Relaxed structures: PbSnO3/K0.5Na0.5SbO3 on KTaO3(001)

Each layer is strained to the substrate's lattice, and an alloy is one ordered cell. In a superlattice, the layers' middles were held while the interfaces relaxed.

A superlattice of the two layers (K5Na6O72Pb13Sb11Sn13), relaxed in r2SCAN:
120
Lattice="5.643 0 0 0 5.643 0 0 -0.2113 48.5063" pbc="T T T"
O 4.546 4.012 0.182
O 0.172 0.277 1.929
K 2.87 5.612 1.924
O 2.544 2.678 1.967
Na 0.079 2.764 2.07
O 4.375 4.107 3.606
Sb 0.007 0.008 3.889
O 4.149 1.324 3.873
Sb 2.824 2.826 3.885
O 1.504 4.336 3.894
O 1.265 1.559 4.183
K 2.804 0.027 5.829
Na 5.598 2.879 5.838
O 3.11 2.986 5.832
O 5.469 5.369 5.837
O 1.273 1.548 7.488
Sb 0 0 7.778
O 4.14 1.319 7.787
Sb 2.821 2.822 7.778
O 1.503 4.324 7.768
O 4.37 4.095 8.067
K 2.842 -0.024 9.722
O 0.175 0.277 9.722
O 2.533 2.658 9.722
Na 0.045 2.768 9.722
O 4.37 4.095 11.377
Sb 0 0 11.667
O 4.14 1.319 11.657
Sb 2.821 2.822 11.667
O 1.503 4.324 11.676
O 1.273 1.548 11.956
K 2.801 0.024 13.611
Na 5.598 2.875 13.611
O 3.11 2.985 13.611
O 5.468 5.366 13.611
O 1.27 1.545 15.269
Sb 5.638 -0.001 15.556
O 4.141 1.325 15.574
Sb 2.816 2.82 15.556
O 1.491 4.317 15.552
O 4.359 4.099 15.843
Na 0.044 2.757 17.444
K 2.836 -0.03 17.494
O 0.169 0.283 17.507
O 2.513 2.653 17.506
O 4.396 4.051 19.107
Sb 5.632 -0.025 19.451
O 4.091 1.26 19.468
Sb 2.829 2.814 19.451
O 1.545 4.358 19.487
O 1.265 1.538 19.764
O 3.088 3.017 21.379
O 5.417 5.364 21.379
Pb 2.803 -0.008 21.534
Na 5.583 2.861 21.453
O 1.135 1.656 23.188
Sn 5.631 -0.013 23.464
O 3.941 1.121 23.494
Sn 2.803 2.804 23.464
O 1.675 4.497 23.465
O 4.437 3.996 23.699
Pb 2.783 -0.005 25.533
O 0.197 0.148 25.548
O 2.6 2.622 25.549
Pb 0.042 2.741 25.556
O 3.967 4.448 27.494
Sn 0.003 -0.042 27.635
O 4.519 1.65 27.59
Sn 2.817 2.765 27.636
O 1.131 3.907 27.666
O 1.686 1.086 27.813
Pb 2.885 -0.113 29.736
Pb 5.586 2.806 29.711
O 3.031 2.858 29.726
O 5.439 5.476 29.727
O 1.131 1.607 31.718
O 1.69 4.429 31.718
Sn 0 -0.081 31.819
Sn 2.821 2.74 31.819
O 3.953 1.052 31.919
O 4.512 3.873 31.919
O 0.217 -0.098 33.905
Pb 2.759 -0.098 33.905
Pb 0.062 2.724 33.905
O 2.604 2.724 33.905
O 4.512 1.575 35.89
O 3.953 4.396 35.89
Sn 0 -0.114 35.991
Sn 2.821 2.708 35.991
O 1.69 1.019 36.091
O 1.131 3.841 36.091
Pb 2.884 -0.13 38.077
O 5.426 -0.13 38.077
O 3.039 2.691 38.077
Pb 5.581 2.691 38.077
O 1.131 1.54 40.031
O 1.689 4.36 40.116
Sn 5.642 -0.15 40.163
O 3.944 0.974 40.24
Sn 2.82 2.672 40.165
O 4.506 3.809 40.286
Pb 2.771 -0.115 42.227
O 0.204 -0.023 42.249
O 2.623 2.508 42.256
Pb 0.062 2.599 42.271
O 3.99 4.302 44.162
Sn 0.007 -0.192 44.331
O 4.509 1.485 44.317
Sn 2.834 2.642 44.343
O 1.145 3.772 44.362
O 1.67 0.97 44.508
Pb 5.614 2.662 46.417
O 3.044 2.775 46.425
Pb 2.847 5.429 46.438
O 5.491 5.243 46.453
O 1.278 1.289 48.169
O 1.603 4.222 48.337
O 4.113 0.967 48.357
Sn 2.862 2.602 48.492
Sb 0.034 5.416 48.48
